Relaxed point defects in BaNb4O11 (P6322)

Each is one defect in a periodic cell, named by the atoms that it adds and removes. Nearby atoms may have rearranged, and its site needn't be the most stable one. Unless it was free, the lattice is the bulk crystal's, which may come from another functional.

One O vacancy (Ba6Nb24O65), loosely relaxed in r2SCAN:
95
Lattice="9.5031 5.4866 0 0 10.9732 0 0 0 12.4578" pbc="T T T"
Nb 1.226 2.069 0.002
Nb 4.224 3.673 0.009
O 2.158 3.998 0.033
Nb 0.763 5.514 0
O 4.409 5.532 0.041
Nb 7.413 5.476 0.014
O 8.721 7.125 0.032
O 8.141 10.842 0.026
O 5.667 12.024 0.041
Nb 7.358 12.795 0.007
O 8.939 15.38 0.045
O 6.34 3.669 0.347
O 3.169 9.14 0.494
O 1.568 2.002 1.925
O 4.08 3.154 1.884
O 0.648 5.84 1.929
O 7.042 5.869 1.892
O 4.761 7.439 1.929
O 0.895 8.615 1.927
O 7.287 8.619 1.925
O 3.846 11.375 1.929
O 7.894 12.922 1.884
Ba 0.007 3.648 3.141
Nb 6.34 7.32 3.106
Ba 3.172 9.145 3.132
Nb 3.17 12.794 3.112
Nb 9.497 12.806 3.109
Ba 6.343 14.633 3.091
O 2.251 3.125 4.338
O 5.701 5.872 4.311
O 1.573 7.458 4.31
O 7.917 7.466 4.335
O 5.427 8.612 4.313
O 2.502 11.364 4.314
O 8.848 11.352 4.338
O 4.737 12.972 4.308
O 8.566 14.073 4.311
O 0.007 3.65 5.828
O 3.167 9.146 5.792
O 6.33 14.624 5.791
O 0.732 1.235 6.224
Nb 2.081 3.604 6.231
O 3.993 4.134 6.241
O 1.687 5.51 6.221
Nb 5.474 5.506 6.231
O 7.898 5.452 6.238
O 3.984 6.871 6.222
Nb 8.409 7.399 6.234
Nb 2.039 7.464 6.221
Nb 5.202 9.017 6.222
O 0.792 9.56 6.223
O 7.073 9.668 6.229
Nb 2.26 10.965 6.228
O 4.741 10.983 6.223
Nb 8.542 10.964 6.237
O 7.102 12.351 6.241
Nb 5.18 12.947 6.234
Nb 8.366 14.467 6.234
O 3.145 1.835 6.646
O 0.002 7.286 6.652
O 6.359 7.327 6.656
O 1.586 3.5 8.125
O 5.696 5.1 8.15
O 2.246 7.845 8.139
O 8.581 7.852 8.132
O 4.752 8.994 8.137
O 2.505 10.586 8.137
O 8.859 10.586 8.132
O 5.404 13.355 8.142
O 7.904 14.463 8.144
Nb 0.012 3.652 9.349
Ba 6.332 7.311 9.347
Nb 3.172 9.136 9.325
Ba 3.177 12.797 9.343
Ba 9.488 12.815 9.341
Nb 6.338 3.661 9.367
O 0.927 2.349 10.528
O 0.676 5.105 10.529
O 4.049 7.816 10.533
O 1.582 9.04 10.531
O 7.918 9.002 10.527
O 3.877 10.565 10.531
O 4.738 3.584 10.559
O 7.077 5.075 10.56
O 7.193 13.278 10.56
O 6.312 7.184 12.025
O 3.293 12.841 12.03
O 9.401 12.89 12.029
O 2.256 6.988 12.45
Nb 7.515 8.884 12.449
Nb 1.199 8.967 12.448
O 5.493 9.434 12.448
Nb 3.989 10.933 12.449
O 1.763 11.009 12.441
Nb 4.305 7.518 12.453
